Relaxed structures: P-31m Ta2N(0001) on Fd-3m LaNi2(111)

1 cell of Ta2N(0001) on 1 of LaNi2(111), with [2-1-10] along [10-1]; the film is strained by −2.5% and −2.5% in the plane and +3.0% along its normal. The learned potential PET-MAD placed the film on the substrate, for up to three pairs of terminations. DFT then relaxed up to 6 Å on each side of the interface, with the rest of the substrate held and the rest of the film rigid, and the same atoms of each slab alone.

The interface (6 La, 9 N, 12 Ni and 18 Ta atoms), relaxed in r2SCAN+rVV10:
45
Lattice="5.1454 0 0 -2.5727 4.4561 0 0 0 40.96" pbc="T T F"
La 0.014 0.01 6.668
Ni -1.26 2.237 8.193
Ni 1.276 2.239 8.193
Ni 0.013 4.435 8.194
La -2.566 4.451 9.777
Ni 0.005 2.968 10.286
La 2.575 1.481 10.791
Ni 0 1.485 12.354
Ni -1.286 3.713 12.354
Ni 1.286 3.713 12.354
La 2.576 1.485 13.953
Ni -0.001 0.003 14.433
La -0.004 2.975 14.971
Ni 3.858 0.74 16.51
Ni 1.257 0.756 16.513
Ni 2.577 2.99 16.511
La -0.008 3.005 18.104
Ni 2.563 1.489 18.602
Ta 3.356 0.044 20.744
Ta 0.808 1.385 20.718
Ta 3.233 2.941 20.717
N -0.115 2.926 21.928
Ta 4.172 1.437 23.161
Ta 1.592 2.919 23.175
Ta -0.979 4.4 23.174
N 2.458 1.434 24.44
N 2.454 4.407 24.441
Ta 0.744 1.428 25.719
Ta 3.307 2.918 25.723
Ta 0.745 4.414 25.718
N -0.115 2.921 26.954
Ta 4.173 1.436 28.2
Ta 1.598 2.919 28.2
Ta -0.97 4.405 28.199
N 2.457 1.436 29.489
N 2.458 4.407 29.488
Ta 0.742 1.433 30.768
Ta 3.316 2.919 30.768
Ta 0.742 4.405 30.765
N -0.113 2.922 31.972
Ta 4.166 1.417 33.262
Ta 1.625 2.919 33.262
Ta -0.985 4.431 33.262
N 2.463 1.432 34.263
N 2.459 4.405 34.261

The strained slab of P-31m Ta2N(0001) alone (9 N and 18 Ta atoms), relaxed in r2SCAN+rVV10:
27
Lattice="5.1454 0 0 -2.5727 4.4561 0 0 0 26.88" pbc="T T F"
Ta 0.76 1.349 6.733
Ta 3.208 2.913 6.728
Ta 0.749 4.455 6.699
N -0.137 2.921 7.875
Ta 4.157 1.451 9.144
Ta 1.565 2.93 9.139
Ta -0.983 4.4 9.141
N 2.437 1.442 10.408
N 2.438 4.412 10.407
Ta 0.726 1.439 11.684
Ta 3.291 2.929 11.685
Ta 0.726 4.419 11.685
N -0.135 2.928 12.919
Ta 4.153 1.444 14.165
Ta 1.578 2.927 14.165
Ta -0.99 4.412 14.164
N 2.437 1.444 15.455
N 2.438 4.415 15.453
Ta 0.722 1.44 16.733
Ta 3.296 2.927 16.733
Ta 0.722 4.413 16.73
N -0.133 2.93 17.937
Ta 4.145 1.425 19.227
Ta 1.605 2.927 19.227
Ta -1.005 4.439 19.227
N 2.442 1.439 20.228
N 2.439 4.413 20.227

The interface (6 La, 9 N, 12 Ni and 18 Ta atoms), relaxed in r2SCAN+rVV10:
45
Lattice="5.1454 0 0 -2.5727 4.4561 0 0 0 40.96" pbc="T T F"
La 0.014 0.01 6.612
Ni -1.26 2.237 8.138
Ni 1.276 2.239 8.137
Ni 0.013 4.435 8.139
La -2.566 4.451 9.721
Ni 0.005 2.968 10.231
La 2.575 1.481 10.736
Ni 0 1.485 12.299
Ni -1.286 3.713 12.299
Ni 1.286 3.713 12.299
La 2.599 1.478 13.912
Ni -2.541 4.442 14.375
La 0.027 2.964 14.9
Ni 3.872 0.756 16.403
Ni 1.294 0.774 16.455
Ni 2.562 3.024 16.495
La -0.052 3.018 18.026
Ni 2.632 1.565 18.556
N 3.536 0.267 19.633
Ta 1.904 3.222 20.619
Ta -0.692 1.68 20.837
Ta 1.874 0.176 20.879
N 1.09 1.807 22.017
Ta 2.82 1.838 23.211
Ta 0.267 3.321 23.226
Ta 0.245 0.342 23.286
N 3.662 0.351 24.522
N -1.454 3.302 24.524
Ta 1.964 0.353 25.799
Ta -0.6 1.836 25.797
Ta 1.966 3.317 25.795
N 1.111 1.836 27.046
Ta 0.253 0.352 28.292
Ta 2.824 1.835 28.291
Ta 0.255 3.32 28.29
N 3.682 0.352 29.578
N -1.46 3.322 29.572
Ta 1.965 0.349 30.863
Ta -0.602 1.835 30.859
Ta 1.969 3.319 30.855
N 1.111 1.84 32.069
Ta 0.247 0.336 33.347
Ta 2.844 1.846 33.343
Ta 0.238 3.345 33.341
N -1.462 3.325 34.338

The strained slab of P-31m Ta2N(0001) alone (9 N and 18 Ta atoms), relaxed in r2SCAN+rVV10:
27
Lattice="5.1454 0 0 -2.5727 4.4561 0 0 0 28" pbc="T T F"
N 3.754 0.311 6.72
Ta 2.079 0.298 7.765
Ta -0.569 1.8 7.751
Ta 2.075 3.336 7.769
N 1.191 1.815 8.998
Ta 0.328 0.329 10.196
Ta 2.912 1.807 10.197
Ta 0.335 3.305 10.194
N 3.763 0.328 11.474
N -1.381 3.299 11.478
Ta 2.045 0.332 12.756
Ta -0.518 1.815 12.754
Ta 2.047 3.296 12.752
N 1.192 1.815 14.003
Ta 0.334 0.331 15.249
Ta 2.905 1.814 15.248
Ta 0.337 3.3 15.247
N 3.763 0.331 16.535
N -1.379 3.302 16.529
Ta 2.046 0.329 17.82
Ta -0.521 1.814 17.816
Ta 2.05 3.298 17.812
N 1.193 1.819 19.026
Ta 0.328 0.315 20.304
Ta 2.925 1.825 20.301
Ta 0.319 3.324 20.298
N -1.38 3.304 21.295

The interface (6 La, 9 N, 12 Ni and 18 Ta atoms), relaxed in r2SCAN+rVV10:
45
Lattice="5.1454 0 0 -2.5727 4.4561 0 0 0 40.32" pbc="T T F"
La 0.014 0.01 6.739
Ni -1.26 2.237 8.265
Ni 1.276 2.239 8.264
Ni 0.013 4.435 8.266
La -2.566 4.451 9.848
Ni 0.005 2.968 10.358
La 2.575 1.481 10.863
Ni 0 1.485 12.426
Ni -1.286 3.713 12.426
Ni 1.286 3.713 12.426
La 2.589 1.483 14.037
Ni -2.555 4.449 14.489
La 0.014 2.963 15.046
Ni 3.887 0.721 16.542
Ni 1.305 0.73 16.578
Ni 2.592 2.984 16.56
La -0.014 2.957 18.223
Ni 2.659 1.553 18.616
N 3.145 0.133 19.931
N 3.14 3.04 19.899
Ta 1.422 0.071 21.02
Ta 4.005 1.563 21.107
Ta 1.466 3.085 21.069
N 0.603 1.565 22.334
Ta 4.901 0.072 23.544
Ta 2.332 1.562 23.53
Ta -0.25 3.065 23.541
N 3.184 0.084 24.825
N 3.184 3.045 24.824
Ta 1.467 0.081 26.105
Ta 4.048 1.564 26.104
Ta 1.469 3.045 26.102
N 0.613 1.565 27.352
Ta 4.901 0.08 28.598
Ta 2.326 1.563 28.598
Ta -0.242 3.049 28.597
N 3.186 0.079 29.883
N 3.187 3.051 29.881
Ta 1.464 0.09 31.158
Ta 4.06 1.564 31.155
Ta 1.464 3.036 31.154
N 0.612 1.567 32.391
Ta 4.881 0.061 33.603
Ta 2.348 1.564 33.612
Ta -0.263 3.078 33.601

The strained slab of P-31m Ta2N(0001) alone (9 N and 18 Ta atoms), relaxed in r2SCAN+rVV10:
27
Lattice="5.1454 0 0 -2.5727 4.4561 0 0 0 26.88" pbc="T T F"
N 3.201 0.082 6.699
N 3.203 3.051 6.699
Ta 1.501 0.06 7.664
Ta 4.034 1.568 7.665
Ta 1.502 3.078 7.663
N 0.63 1.568 8.952
Ta 4.91 0.07 10.143
Ta 2.358 1.567 10.145
Ta -0.235 3.064 10.144
N 3.201 0.082 11.437
N 3.203 3.052 11.436
Ta 1.483 0.084 12.719
Ta 4.065 1.566 12.717
Ta 1.485 3.047 12.715
N 0.63 1.567 13.965
Ta 4.917 0.083 15.212
Ta 2.342 1.565 15.211
Ta -0.226 3.051 15.21
N 3.202 0.082 16.496
N 3.204 3.053 16.495
Ta 1.481 0.093 17.772
Ta 4.077 1.566 17.768
Ta 1.481 3.038 17.768
N 0.629 1.57 19.004
Ta 4.897 0.064 20.216
Ta 2.364 1.566 20.225
Ta -0.247 3.08 20.215
